Relaxed point defects in Mg2SiO4 (Imma)

Each is one defect in a periodic cell, named by the atoms that it adds and removes. Nearby atoms may have rearranged, and its site needn't be the most stable one. Unless it was free, the lattice is the bulk crystal's, which may come from another functional.

Li in place of one Mg atom (LiMg63O128Si32, charge -1), relaxed in r2SCAN:
224
Lattice="11.401 0 -8.248 -11.401 0 -8.248 0 11.4393 -8.248" pbc="T T T"
O -1.365 7.121 -20.559
O 1.365 7.122 -20.56
O -4.336 10.034 -20.558
O -1.366 10.03 -20.56
O 1.364 10.032 -20.561
O 4.341 10.035 -20.564
Mg -2.852 11.434 -20.62
Mg 2.852 11.437 -20.621
Mg -2.854 8.573 -20.38
Mg 2.853 8.577 -20.384
Si 0 10.064 -19.653
Si 0.001 7.084 -19.649
O 0 8.577 -18.827
O -0.001 5.819 -18.606
O -5.697 11.33 -18.595
O 0.002 11.33 -18.605
O 5.703 11.332 -18.605
Mg -1.418 4.268 -18.544
O -2.851 5.825 -18.516
O 2.865 5.82 -18.535
O -2.854 11.33 -18.521
O 2.856 11.337 -18.525
O 0.001 2.856 -18.289
O -2.851 8.578 -18.29
O 2.872 8.588 -18.309
Si -2.843 7.085 -17.457
Si 2.848 7.088 -17.477
Si -8.55 10.064 -17.463
Si -2.849 10.068 -17.464
Si 2.858 10.07 -17.472
Si 8.548 10.068 -17.46
Mg -5.696 8.573 -16.736
Mg 0.025 8.56 -16.699
Mg 5.692 8.575 -16.73
O -4.213 7.12 -16.558
O -1.485 7.116 -16.556
O 1.483 7.13 -16.619
O 4.219 7.119 -16.578
O -7.185 10.031 -16.556
O -4.215 10.034 -16.558
O -1.488 10.043 -16.568
O 1.496 10.042 -16.573
O 4.223 10.041 -16.568
O 7.184 10.035 -16.556
O 9.911 10.035 -16.552
O 4.222 4.297 -16.452
Mg 5.69 5.715 -16.492
Mg -5.699 11.434 -16.496
Mg 0.009 11.427 -16.488
Mg 5.698 11.437 -16.496
O -4.211 4.314 -16.435
O -1.483 4.313 -16.438
O 1.496 4.298 -16.445
Mg 0.046 5.739 -16.433
Mg 0.005 2.866 -16.256
Si 2.858 4.342 -15.534
Si -2.842 4.353 -15.529
O 2.854 2.84 -14.707
O -2.848 2.857 -14.7
O -5.696 8.575 -14.706
O -0.024 8.62 -14.708
O 5.697 8.574 -14.709
O -2.852 0.105 -14.476
O 2.851 0.096 -14.478
O -2.852 5.607 -14.473
O 2.884 5.568 -14.48
Mg 4.199 7.183 -14.463
O -0.001 0.096 -14.389
O -5.698 5.607 -14.394
O -0.034 5.567 -14.387
O 5.702 5.607 -14.395
Mg -9.976 7.176 -14.434
Mg -7.12 7.175 -14.436
Mg -4.253 7.174 -14.439
Mg -1.349 7.183 -14.406
Li 1.425 7.243 -14.423
Mg 7.104 7.174 -14.428
Mg 9.97 7.175 -14.432
Mg 1.425 9.913 -14.434
Mg -9.976 9.974 -14.434
Mg -7.122 9.974 -14.435
Mg -4.267 9.971 -14.435
Mg -1.421 9.977 -14.437
Mg 4.271 9.976 -14.432
Mg 7.117 9.971 -14.434
Mg 9.973 9.974 -14.433
O -0.004 2.839 -14.161
O -5.699 2.857 -14.168
O 5.699 2.857 -14.168
O -8.549 8.574 -14.165
O -2.847 8.574 -14.16
O 2.874 8.619 -14.159
O 8.546 8.575 -14.162
Si -5.702 1.367 -13.337
Si -0.001 1.359 -13.334
Si 5.702 1.369 -13.339
Si -5.697 4.347 -13.339
Si -0.008 4.341 -13.334
Si 5.692 4.352 -13.339
Mg -2.847 2.855 -12.605
Mg 2.845 2.865 -12.612
O -4.337 1.4 -12.433
O -1.366 1.391 -12.427
O 1.364 1.393 -12.431
O 4.338 1.401 -12.435
O -7.063 4.312 -12.437
O -4.335 4.311 -12.432
O -1.371 4.296 -12.416
O 1.355 4.298 -12.423
O 4.333 4.313 -12.43
O 7.061 4.315 -12.433
Mg -8.549 5.717 -12.37
Mg -2.839 5.715 -12.376
Mg 2.806 5.737 -12.434
Mg 8.547 5.719 -12.368
Mg -2.848 11.437 -12.372
Mg 2.841 11.427 -12.38
O -7.059 7.121 -12.317
O -4.332 7.118 -12.313
O -1.369 7.119 -12.29
O 1.367 7.129 -12.253
O 4.335 7.115 -12.311
O 7.064 7.12 -12.31
O -4.334 10.035 -12.312
O -1.372 10.041 -12.3
O 1.354 10.042 -12.296
O 4.338 10.042 -12.3
Mg 2.826 8.56 -12.168
Mg -2.842 8.574 -12.138
Si -5.696 7.085 -11.41
Si 0.003 7.088 -11.392
Si 5.693 7.085 -11.41
Si -5.697 10.068 -11.408
Si -0.007 10.07 -11.397
Si 5.699 10.068 -11.404
O -8.549 2.857 -10.581
O -2.852 2.852 -10.573
O 2.849 2.856 -10.579
O 8.55 2.862 -10.577
O -5.696 8.577 -10.582
O -0.02 8.587 -10.56
O 5.701 8.578 -10.578
O -5.695 5.823 -10.358
O 5.701 5.825 -10.352
Mg -9.975 1.46 -10.311
Mg -7.128 1.454 -10.313
Mg -4.275 1.454 -10.31
Mg -1.423 1.454 -10.306
Mg 1.424 1.459 -10.309
Mg 4.275 1.463 -10.312
Mg 7.126 1.461 -10.31
Mg 9.977 1.463 -10.308
Mg -9.974 4.264 -10.301
Mg -7.124 4.257 -10.311
Mg -4.275 4.257 -10.31
Mg -1.426 4.256 -10.309
Mg 1.424 4.264 -10.319
Mg 4.269 4.267 -10.324
Mg 7.126 4.264 -10.31
O -2.855 5.823 -10.262
O -0.014 5.82 -10.334
O 2.851 5.82 -10.263
O -2.853 11.333 -10.263
O -0.005 11.337 -10.343
O 2.849 11.33 -10.263
O -5.698 2.852 -10.047
O -0.002 2.857 -10.039
O 5.701 2.862 -10.043
O -2.854 8.577 -10.038
O 2.85 8.577 -10.041
Si -2.855 7.085 -9.21
Si 2.849 7.084 -9.219
Mg -0.003 8.577 -8.485
Mg -0.002 5.717 -8.25
Mg 5.704 5.719 -8.252
O -4.219 7.118 -8.307
O -1.491 7.121 -8.304
O 1.485 7.122 -8.308
O 4.215 7.121 -8.309
O 1.486 10.032 -8.307
O -9.915 1.393 -8.189
O -7.185 1.391 -8.192
O -4.214 1.4 -8.187
O -1.485 1.401 -8.186
O 1.489 1.407 -8.19
O 4.216 1.406 -8.19
O 7.186 1.402 -8.188
O 9.914 1.401 -8.185
O -4.215 4.311 -8.188
O -1.488 4.312 -8.184
O 1.486 4.315 -8.186
O 4.216 4.316 -8.189
Mg -0.002 11.438 -8.247
Mg -5.704 2.856 -8.015
Mg 0.002 2.855 -8.013
Mg 5.701 2.861 -8.014
Si -8.549 1.359 -7.285
Si -2.849 1.367 -7.283
Si 2.851 1.368 -7.283
Si 8.55 1.369 -7.281
Si -2.853 4.347 -7.281
Si 2.852 4.351 -7.285
O -2.852 2.857 -6.452
O 2.85 2.863 -6.455
O -0.002 8.574 -6.455
O -2.854 0.109 -6.227
O 2.851 0.117 -6.228
O -2.852 5.607 -6.226
O 2.852 5.611 -6.228
O -5.698 0.105 -6.144
O -0.001 0.117 -6.144
O 5.704 0.108 -6.145
O -0.001 5.611 -6.144
O 0 2.863 -5.918
Si -0.001 1.368 -5.089
Si -0.001 4.351 -5.088
Mg -2.851 2.862 -4.358
Mg 2.848 2.855 -4.359
O -4.335 1.402 -4.184
O -1.366 1.406 -4.182
O 1.362 1.406 -4.182
O 4.335 1.401 -4.186
O -1.366 4.316 -4.184
O 1.364 4.316 -4.186

Rh in place of one Si atom (Mg32O64RhSi15, charge -1, atomic moments summing to 1.9 μB), loosely relaxed in r2SCAN:
112
Lattice="-5.7005 0 -8.248 -5.7005 0 8.248 0 11.4393 0" pbc="T T T"
Mg -5.705 5.714 -8.216
Mg -5.698 2.853 -7.989
O -5.689 8.489 -6.478
O -5.612 11.195 -6.453
Mg -7.121 7.155 -6.182
O -5.738 3.067 -6.05
O -5.706 5.688 -6.126
Rh -5.83 1.09 -5.089
Si -5.717 4.374 -5.109
O -7.072 4.372 -4.158
O -4.355 4.352 -4.167
Mg -8.569 0.022 -4.086
O -4.191 1.419 -4.055
Mg -8.546 5.739 -4.112
Mg -2.864 5.719 -4.119
O -4.33 7.137 -4.056
O -7.066 7.152 -4.057
O -4.322 10.026 -4.074
O -7.049 10.072 -4.084
O -7.297 1.525 -3.927
Mg -8.532 8.593 -3.897
Mg -2.852 8.577 -3.893
Si -5.698 7.107 -3.159
Si -5.685 10.096 -3.169
O -2.844 2.888 -2.3
O -5.699 8.598 -2.333
O -8.597 2.924 -2.25
Mg -4.278 1.471 -2.057
Mg -1.438 1.477 -2.067
Mg -7.13 4.269 -2.068
Mg -4.286 4.263 -2.071
Mg -1.432 4.272 -2.05
O -5.702 5.856 -2.093
O -5.696 11.331 -2.087
Mg -7.165 1.493 -1.979
Mg -9.992 4.293 -2.035
O -8.544 5.838 -2.028
O -2.86 5.83 -2.028
O -8.557 11.323 -2.001
O -2.838 11.318 -2.014
O -5.706 2.876 -1.756
O -8.509 8.564 -1.819
O -2.873 8.565 -1.81
Si -8.536 7.087 -0.972
Si -2.858 7.083 -0.972
Si -8.527 10.048 -0.981
Si -2.852 10.054 -0.979
Mg -5.692 8.58 -0.24
O -9.899 7.111 -0.075
O -7.179 7.125 -0.056
O -4.216 7.124 -0.058
O -1.497 7.114 -0.073
O -9.895 9.961 -0.117
O -7.172 10.026 -0.061
O -1.482 9.983 -0.107
Mg -5.69 0.001 0.002
O -9.903 1.39 0.04
O -1.48 1.392 0.047
O -1.505 4.341 0.041
Mg -5.702 5.719 -0.003
O -4.202 10.033 -0.049
O -7.179 1.398 0.089
O -4.204 1.396 0.079
O -9.911 4.34 0.053
O -7.186 4.324 0.072
O -4.22 4.328 0.069
Mg -5.694 2.867 0.251
Si -8.564 1.357 0.976
Si -2.827 1.381 0.969
Si -8.558 4.342 0.967
Si -2.849 4.353 0.965
O -8.553 2.853 1.79
O -2.86 2.868 1.794
O -5.688 8.581 1.797
O -8.537 0.084 2.013
O -2.786 0.131 2.046
O -8.547 5.601 2.026
O -2.857 5.613 2.024
Mg -9.938 9.881 1.993
Mg -1.396 9.91 2.005
O -5.68 0.111 2.112
O -5.703 5.618 2.107
Mg -9.97 7.14 2.065
Mg -7.116 7.166 2.061
Mg -4.27 7.177 2.059
Mg -7.113 9.977 2.062
Mg -4.254 9.987 2.063
O -5.702 2.871 2.334
O -8.527 8.546 2.325
O -2.846 8.571 2.325
Si -5.705 1.379 3.163
Si -5.712 4.359 3.163
Mg -8.592 2.875 3.892
Mg -2.88 2.922 3.923
O -7.062 1.41 4.065
O -4.359 1.424 4.081
O -7.073 4.324 4.067
O -4.356 4.345 4.075
Mg -8.545 11.436 4.118
O -7.062 7.12 4.183
O -4.333 7.134 4.181
O -7.056 10.026 4.17
O -4.327 10.034 4.177
Si -5.698 7.093 5.085
Si -5.695 10.068 5.075
O -5.697 8.583 5.907
O -5.703 5.843 6.147
O -5.698 11.339 6.111
Mg -4.279 1.495 6.189
O -5.713 2.875 6.462
Mg -5.694 8.544 8.003
Mg -5.68 11.389 8.145

Rh in place of one Si atom (Mg32O64RhSi15, charge +1), loosely relaxed in r2SCAN:
112
Lattice="-5.7005 0 -8.248 -5.7005 0 8.248 0 11.4393 0" pbc="T T T"
Mg -5.701 5.707 -8.243
Mg -5.701 2.848 -8.022
O -5.7 8.531 -6.463
O -5.7 11.343 -6.345
O -5.701 5.598 -6.133
O -5.701 2.915 -5.948
Si -5.701 4.364 -5.05
Rh -5.702 1.17 -5.039
O -7.07 4.328 -4.159
O -4.332 4.328 -4.159
O -7.218 1.51 -4.075
O -4.185 1.509 -4.075
Mg -8.549 5.736 -4.108
Mg -2.853 5.736 -4.108
O -7.064 7.14 -4.062
O -4.338 7.14 -4.062
O -7.043 10.112 -4.097
O -4.357 10.11 -4.095
Mg -8.559 8.568 -3.888
Mg -2.843 8.568 -3.888
Si -5.701 7.096 -3.158
Si -5.7 10.083 -3.151
O -8.557 2.855 -2.32
O -2.844 2.855 -2.32
O -5.701 8.601 -2.34
Mg -9.981 4.275 -2.05
Mg -7.124 4.259 -2.058
Mg -4.278 4.259 -2.058
Mg -1.42 4.275 -2.05
O -5.701 5.838 -2.104
O -5.7 11.36 -2.113
Mg -7.157 1.458 -1.957
Mg -4.244 1.458 -1.957
O -8.547 5.82 -2.019
O -2.854 5.82 -2.019
O -8.556 11.322 -2.013
O -2.845 11.322 -2.013
O -5.701 2.843 -1.778
O -8.536 8.569 -1.802
O -2.865 8.569 -1.802
Si -8.545 7.078 -0.964
Si -2.856 7.078 -0.964
Si -8.546 10.052 -0.969
Si -2.855 10.052 -0.969
Mg -5.701 8.57 -0.23
O -9.908 7.108 -0.06
O -7.184 7.119 -0.058
O -4.218 7.119 -0.059
O -1.493 7.108 -0.06
O -9.916 10.003 -0.079
O -7.188 10.035 -0.055
O -4.213 10.035 -0.055
O -1.485 10.003 -0.079
Mg -5.701 5.717 -0.002
Mg -5.701 11.429 0.027
O -9.921 1.384 0.062
O -7.188 1.39 0.097
O -4.213 1.39 0.096
O -1.48 1.384 0.062
O -9.916 4.308 0.059
O -7.188 4.309 0.061
O -4.214 4.309 0.061
O -1.486 4.308 0.059
Mg -5.701 2.867 0.257
Si -8.566 1.364 0.981
Si -2.836 1.364 0.981
Si -8.553 4.343 0.964
Si -2.848 4.344 0.964
O -8.557 2.855 1.801
O -2.844 2.855 1.801
O -5.701 8.573 1.796
O -8.55 5.595 2.028
O -2.851 5.596 2.028
Mg -9.942 9.889 2.013
Mg -1.459 9.889 2.013
O -8.592 0.11 2.051
O -5.7 0.102 2.118
O -2.808 0.11 2.051
O -5.701 5.611 2.099
Mg -9.969 7.14 2.061
Mg -1.433 7.14 2.061
Mg -7.12 7.164 2.062
Mg -4.281 7.164 2.062
Mg -7.121 9.962 2.065
Mg -4.281 9.962 2.065
O -5.701 2.868 2.341
O -8.542 8.555 2.336
O -2.859 8.555 2.336
Si -5.701 1.373 3.158
Si -5.701 4.365 3.162
Mg -8.477 2.929 3.878
Mg -2.925 2.929 3.878
O -7.06 1.411 4.068
O -4.342 1.411 4.068
O -7.055 4.34 4.077
O -4.347 4.34 4.077
O -7.063 7.12 4.188
O -4.338 7.12 4.187
O -7.062 10.015 4.178
O -4.339 10.015 4.179
Mg -8.487 11.418 4.151
Mg -2.914 11.419 4.151
Si -5.701 7.082 5.092
Si -5.701 10.048 5.083
O -5.701 8.573 5.92
O -5.701 11.33 6.111
Mg -7.119 1.469 6.181
Mg -4.282 1.469 6.181
O -5.701 5.829 6.153
O -5.701 2.86 6.449
Mg -5.701 8.54 8.002
Mg -5.7 11.397 8.132

Rh in place of one Si atom (Mg32O64RhSi15, charge +3), loosely relaxed in r2SCAN:
112
Lattice="-5.7005 0 -8.248 -5.7005 0 8.248 0 11.4393 0" pbc="T T T"
Mg -5.717 2.824 -8.044
O -5.701 8.677 -6.464
O -5.709 5.856 -6.264
O -5.792 3.166 -6.076
Si -5.697 4.607 -5.313
O -5.138 0.911 -4.973
O -4.424 4.247 -4.262
O -6.954 4.24 -4.189
O -4.134 1.419 -4.099
Rh -5.766 2.554 -4.143
O -7.065 7.048 -4.097
O -4.347 7.057 -4.097
O -4.306 10.042 -4.113
O -7.04 10.064 -4.149
O -7.348 1.522 -3.99
Mg -2.838 8.535 -3.899
Mg -8.551 8.562 -3.899
Si -5.706 7.072 -3.176
Si -5.689 10.087 -3.221
O -2.898 2.828 -2.396
O -5.706 8.579 -2.393
O -8.599 2.908 -2.279
O -5.724 2.768 -2.082
Mg -1.43 4.255 -2.067
O -5.709 5.785 -2.127
O -5.693 11.343 -2.144
Mg -7.265 1.376 -1.963
Mg -7.217 4.314 -1.987
Mg -4.236 4.299 -2.027
O -8.573 5.827 -2.039
O -2.854 5.806 -2.046
O -8.594 11.303 -2.018
O -2.816 11.299 -2.029
Mg -4.192 1.336 -1.915
O -8.547 8.568 -1.814
O -2.859 8.558 -1.817
Si -8.559 7.087 -0.98
Si -2.855 7.072 -0.986
Si -8.558 10.04 -0.975
Si -2.85 10.031 -0.978
Mg -5.702 8.553 -0.272
O -9.921 7.131 -0.079
O -7.194 7.087 -0.08
O -4.216 7.081 -0.082
O -1.495 7.128 -0.082
O -9.925 10.02 -0.06
O -7.197 10.021 -0.07
O -4.209 10.025 -0.074
O -1.482 10.015 -0.07
O -4.251 4.249 0.031
O -9.932 4.313 0.047
O -1.518 4.306 0.023
Mg -5.706 5.709 -0.002
Mg -5.715 11.391 0.005
O -9.972 1.33 0.087
O -1.459 1.337 0.078
O -7.203 1.391 0.072
O -4.22 1.39 0.082
O -7.175 4.257 0.05
Mg -5.717 2.824 0.36
Si -8.567 4.319 0.943
Si -2.867 4.311 0.945
Si -8.593 1.332 0.972
Si -2.825 1.341 0.985
O -8.576 2.828 1.781
O -2.874 2.832 1.789
O -5.698 8.545 1.753
O -8.594 0.077 2.039
O -2.788 0.075 2.028
O -2.837 5.546 2.031
O -8.575 5.555 2.026
Mg -7.109 7.148 2.043
Mg -9.95 7.221 2
Mg -4.294 7.152 2.043
Mg -1.462 7.219 2.004
Mg -9.866 9.888 2.025
Mg -7.099 9.924 2.037
Mg -1.536 9.884 2.013
O -5.703 0.084 2.084
O -5.704 5.583 2.078
Mg -4.298 9.938 2.055
O -8.518 8.531 2.316
O -2.883 8.532 2.316
O -5.718 2.842 2.369
Si -5.707 1.324 3.151
Si -5.706 4.357 3.156
Mg -8.354 2.875 3.811
Mg -3.056 2.853 3.875
O -7.066 1.359 4.056
O -4.366 1.362 4.067
O -7.06 4.331 4.071
O -4.357 4.332 4.073
Mg -8.508 5.742 4.117
Mg -2.919 5.747 4.13
O -7.026 9.963 4.136
O -4.315 10.003 4.15
Mg -8.421 11.32 4.147
Mg -2.866 11.405 4.119
O -7.059 7.109 4.165
O -4.352 7.119 4.162
Si -5.674 10.023 5.047
Si -5.704 7.081 5.077
O -5.691 8.564 5.91
Mg -7.12 1.453 6.15
O -5.714 5.817 6.126
O -5.707 11.317 6.06
Mg -4.303 1.463 6.154
Mg -4.321 4.275 6.193
O -5.729 2.841 6.433
Mg -5.702 8.561 7.987
Mg -5.708 11.366 8.014
Mg -5.717 5.739 8.172

Rh in place of one Si atom (Mg32O64RhSi15, charge -3, atomic moments summing to 1.9 μB), loosely relaxed in r2SCAN:
112
Lattice="-5.7005 0 -8.248 -5.7005 0 8.248 0 11.4393 0" pbc="T T T"
Mg -5.7 5.713 -8.177
Mg -5.7 2.835 -7.983
O -5.7 8.477 -6.476
O -5.701 11.181 -6.45
Mg -7.114 7.152 -6.152
Mg -4.286 7.152 -6.152
O -5.7 3.113 -6.101
O -5.7 5.707 -6.115
Si -5.7 4.363 -5.125
Rh -5.7 1.115 -4.958
O -7.064 4.344 -4.174
O -4.337 4.345 -4.174
Mg -8.527 5.724 -4.111
Mg -2.874 5.724 -4.111
O -7.062 7.099 -4.058
O -4.338 7.099 -4.058
O -7.116 10.026 -4.084
O -4.285 10.026 -4.084
O -7.412 1.454 -3.963
O -3.988 1.455 -3.962
Mg -8.468 8.576 -3.877
Mg -2.932 8.576 -3.877
Si -5.7 10.758 -3.616
Si -5.7 7.109 -3.099
O -8.594 2.946 -2.237
O -2.806 2.946 -2.237
O -5.701 8.417 -2.202
Mg -9.961 1.488 -2.064
Mg -1.439 1.488 -2.064
Mg -7.113 4.266 -2.08
Mg -4.287 4.266 -2.08
O -5.7 5.753 -2.105
O -5.7 11.434 -2.09
Mg -7.159 1.501 -2.041
Mg -4.241 1.501 -2.04
Mg -9.982 4.294 -2.025
Mg -1.418 4.294 -2.025
O -8.548 5.835 -2.023
O -2.852 5.835 -2.023
O -8.582 11.311 -1.995
O -2.818 11.311 -1.995
O -5.7 2.883 -1.76
O -8.536 8.55 -1.805
O -2.864 8.55 -1.805
Si -8.54 7.082 -0.962
Si -2.86 7.082 -0.962
Si -8.532 10.04 -0.984
Si -2.869 10.04 -0.984
Mg -5.7 8.576 -0.296
O -9.907 7.103 -0.069
O -1.493 7.103 -0.069
O -9.9 9.955 -0.113
O -7.185 10.026 -0.054
O -4.216 10.026 -0.054
O -1.501 9.955 -0.113
Mg -5.701 11.431 -0.056
O -9.903 1.392 0.035
O -1.498 1.392 0.034
O -9.9 4.348 0.048
O -1.5 4.348 0.048
Mg -5.7 5.718 -0.03
O -7.202 7.096 -0.026
O -4.198 7.096 -0.026
O -7.188 1.404 0.074
O -4.212 1.404 0.074
O -7.18 4.32 0.083
O -4.22 4.32 0.083
Mg -5.7 2.859 0.237
Si -8.567 1.359 0.971
Si -2.834 1.358 0.971
Si -8.556 4.34 0.97
Si -2.845 4.339 0.97
O -8.537 2.854 1.789
O -2.863 2.854 1.789
O -5.7 8.57 1.784
O -8.528 0.087 2.003
O -2.873 0.087 2.002
O -8.544 5.596 2.033
O -2.856 5.595 2.034
Mg -9.984 9.923 2.012
Mg -1.417 9.923 2.012
Mg -7.132 9.968 2.046
Mg -4.269 9.968 2.046
O -5.7 0.109 2.098
O -5.7 5.617 2.109
Mg -7.129 7.169 2.059
Mg -4.272 7.169 2.06
O -5.7 2.873 2.327
O -8.545 8.55 2.325
O -2.856 8.549 2.325
Si -5.7 1.372 3.151
Si -5.7 4.357 3.161
Mg -8.537 2.893 3.917
Mg -2.863 2.893 3.917
O -7.026 1.417 4.076
O -4.375 1.417 4.076
O -7.056 4.334 4.071
O -4.345 4.334 4.071
Mg -8.501 11.435 4.125
Mg -2.9 11.435 4.125
O -7.064 7.12 4.186
O -4.336 7.12 4.187
O -7.056 10.012 4.173
O -4.345 10.012 4.173
Si -5.7 7.091 5.088
Si -5.7 10.061 5.082
O -5.7 8.575 5.915
O -5.7 11.329 6.121
O -5.7 5.841 6.153
O -5.7 2.877 6.467
Mg -5.7 8.547 8.023
Mg -5.7 11.381 8.182

Rh in place of one Si atom (Mg32O64RhSi15, charge -2, atomic moments summing to 1 μB), loosely relaxed in r2SCAN:
112
Lattice="-5.7005 0 -8.248 -5.7005 0 8.248 0 11.4393 0" pbc="T T T"
Mg -5.704 5.705 -8.194
Mg -5.699 2.84 -7.961
O -5.694 8.479 -6.476
O -5.637 11.172 -6.435
Mg -7.121 7.148 -6.172
Mg -4.275 7.139 -6.173
O -5.722 3.085 -6.069
O -5.703 5.704 -6.118
Si -5.71 4.356 -5.126
Rh -5.768 0.891 -4.888
O -7.066 4.366 -4.158
O -4.349 4.357 -4.165
Mg -8.535 5.731 -4.118
Mg -2.871 5.723 -4.122
O -7.074 7.143 -4.068
O -4.327 7.138 -4.067
O -7.16 9.998 -4.095
O -4.247 9.992 -4.093
O -4.133 1.429 -4.006
O -7.317 1.48 -3.908
Mg -8.542 8.57 -3.9
Mg -2.859 8.568 -3.896
Si -5.702 10.349 -3.363
Si -5.701 7.184 -3.161
O -5.701 8.673 -2.395
O -2.833 2.907 -2.283
O -8.592 2.933 -2.246
Mg -9.972 1.494 -2.054
Mg -1.436 1.48 -2.059
Mg -7.122 4.287 -2.079
Mg -4.289 4.284 -2.084
O -5.702 5.901 -2.099
Mg -7.161 1.498 -1.973
Mg -4.265 1.485 -2.028
Mg -9.989 4.291 -2.033
Mg -1.426 4.277 -2.043
O -8.55 5.838 -2.031
O -2.853 5.834 -2.032
O -8.576 11.322 -1.991
O -2.825 11.321 -2.004
O -5.699 11.38 -2.042
O -5.703 2.9 -1.753
O -8.53 8.559 -1.814
O -2.86 8.562 -1.809
Si -8.543 7.086 -0.972
Si -2.854 7.085 -0.974
Si -8.533 10.044 -0.981
Si -2.854 10.052 -0.981
Mg -5.695 8.603 -0.318
O -9.903 7.104 -0.073
O -7.184 7.127 -0.063
O -4.214 7.127 -0.066
O -1.495 7.107 -0.073
O -9.899 9.958 -0.111
O -7.182 10.03 -0.057
O -4.201 10.035 -0.051
O -1.486 9.976 -0.104
Mg -5.692 0.002 -0.003
O -9.9 1.387 0.041
O -1.486 1.386 0.045
O -9.902 4.342 0.045
O -1.508 4.341 0.036
Mg -5.701 5.732 -0.022
O -7.181 1.408 0.096
O -4.204 1.405 0.087
O -7.183 4.333 0.072
O -4.219 4.334 0.069
Mg -5.694 2.875 0.249
Si -8.567 1.361 0.982
Si -2.823 1.371 0.98
Si -8.557 4.343 0.965
Si -2.846 4.347 0.965
O -8.542 2.859 1.792
O -2.864 2.865 1.794
O -5.693 8.576 1.77
O -8.532 0.089 2.016
O -2.819 0.113 2.038
O -8.543 5.601 2.024
O -2.859 5.606 2.023
Mg -7.115 7.167 2.045
Mg -4.276 7.173 2.042
Mg -9.946 9.876 2.009
Mg -1.412 9.896 2.014
O -5.687 0.11 2.112
O -5.701 5.615 2.103
Mg -7.119 9.968 2.05
Mg -4.261 9.974 2.051
O -5.7 2.871 2.333
O -8.522 8.536 2.307
O -2.863 8.548 2.303
Si -5.701 1.378 3.163
Si -5.705 4.357 3.164
Mg -8.592 2.885 3.898
Mg -2.841 2.907 3.921
O -7.052 1.414 4.071
O -4.358 1.421 4.082
O -7.066 4.328 4.068
O -4.347 4.337 4.073
Mg -8.522 11.428 4.13
Mg -2.89 -0.001 4.166
O -7.061 7.118 4.18
O -4.34 7.123 4.178
O -7.052 10.017 4.169
O -4.345 10.02 4.172
Si -5.701 7.087 5.085
Si -5.7 10.062 5.08
O -5.7 8.574 5.911
O -5.703 5.839 6.148
O -5.7 11.331 6.117
O -5.708 2.872 6.472
Mg -5.696 8.543 8.013
Mg -5.683 11.389 8.173

Rh in place of one Si atom (Mg32O64RhSi15, atomic moments summing to 1 μB), loosely relaxed in r2SCAN:
112
Lattice="-5.7005 0 -8.248 -5.7005 0 8.248 0 11.4393 0" pbc="T T T"
Mg -5.704 5.717 -8.23
Mg -5.701 2.862 -7.992
O -5.693 8.515 -6.471
O -5.631 11.248 -6.331
O -5.706 5.677 -6.129
O -5.753 3.05 -5.991
Rh -5.78 1.191 -5.062
Si -5.719 4.407 -5.076
O -4.35 4.348 -4.162
O -7.079 4.371 -4.15
O -4.154 1.424 -4.146
O -7.29 1.522 -4.06
Mg -8.551 5.748 -4.106
Mg -2.859 5.729 -4.114
O -4.334 7.139 -4.056
O -7.066 7.153 -4.057
O -4.322 10.044 -4.072
O -7.05 10.092 -4.085
Mg -8.543 8.585 -3.891
Mg -2.846 8.57 -3.888
Si -5.7 7.106 -3.156
Si -5.686 10.087 -3.168
O -8.575 2.884 -2.299
O -2.847 2.867 -2.321
O -5.702 8.603 -2.334
Mg -7.129 4.269 -2.067
Mg -4.283 4.264 -2.069
Mg -1.427 4.271 -2.052
O -5.703 5.85 -2.097
O -5.696 11.359 -2.123
Mg -7.162 1.473 -1.99
Mg -4.256 1.46 -2.034
Mg -9.987 4.282 -2.041
O -8.55 5.831 -2.021
O -2.855 5.826 -2.023
O -8.556 11.327 -2.011
O -2.837 11.323 -2.016
O -5.704 2.853 -1.792
O -8.528 8.571 -1.809
O -2.862 8.57 -1.804
Si -8.542 7.087 -0.967
Si -2.855 7.083 -0.969
Si -8.536 10.054 -0.976
Si -2.849 10.056 -0.974
Mg -5.695 8.576 -0.239
O -9.904 7.114 -0.067
O -7.182 7.124 -0.058
O -4.216 7.123 -0.059
O -1.495 7.115 -0.066
O -9.901 9.991 -0.091
O -7.173 10.034 -0.069
O -4.209 10.038 -0.06
O -1.484 10.002 -0.083
Mg -5.693 0 0.003
O -1.499 4.328 0.048
Mg -5.702 5.72 -0.005
O -9.915 1.388 0.064
O -7.182 1.398 0.078
O -4.206 1.395 0.071
O -1.472 1.39 0.069
O -9.914 4.326 0.057
O -7.187 4.315 0.059
O -4.22 4.319 0.056
Mg -5.697 2.865 0.24
Si -8.556 1.356 0.976
Si -2.837 1.373 0.97
Si -8.554 4.342 0.963
Si -2.853 4.351 0.96
O -8.55 2.853 1.791
O -2.865 2.863 1.791
O -5.692 8.577 1.791
O -8.538 0.083 2.015
O -2.803 0.118 2.04
O -8.547 5.597 2.025
O -2.859 5.605 2.024
Mg -9.932 9.882 2.017
Mg -1.423 9.903 2.021
O -5.683 0.111 2.107
O -5.704 5.615 2.098
Mg -9.968 7.146 2.062
Mg -7.116 7.164 2.061
Mg -4.276 7.172 2.059
Mg -1.427 7.157 2.062
Mg -7.112 9.968 2.056
Mg -4.266 9.975 2.058
O -5.7 2.871 2.332
O -8.528 8.547 2.33
O -2.853 8.566 2.331
Si -5.703 1.377 3.156
Si -5.712 4.363 3.158
Mg -8.53 2.902 3.878
Mg -2.925 2.943 3.888
O -7.057 1.408 4.065
O -4.352 1.419 4.073
O -7.069 4.33 4.067
O -4.359 4.35 4.075
Mg -8.499 11.411 4.125
Mg -2.907 11.433 4.149
O -7.061 7.118 4.186
O -4.337 7.132 4.184
O -7.051 10.017 4.174
O -4.335 10.025 4.179
Si -5.699 7.088 5.09
Si -5.696 10.058 5.086
O -5.698 8.577 5.918
O -5.697 11.331 6.123
Mg -7.125 1.47 6.185
Mg -4.284 1.479 6.191
O -5.701 5.835 6.15
O -5.707 2.867 6.462
Mg -5.696 8.549 8.005
Mg -5.688 11.397 8.177
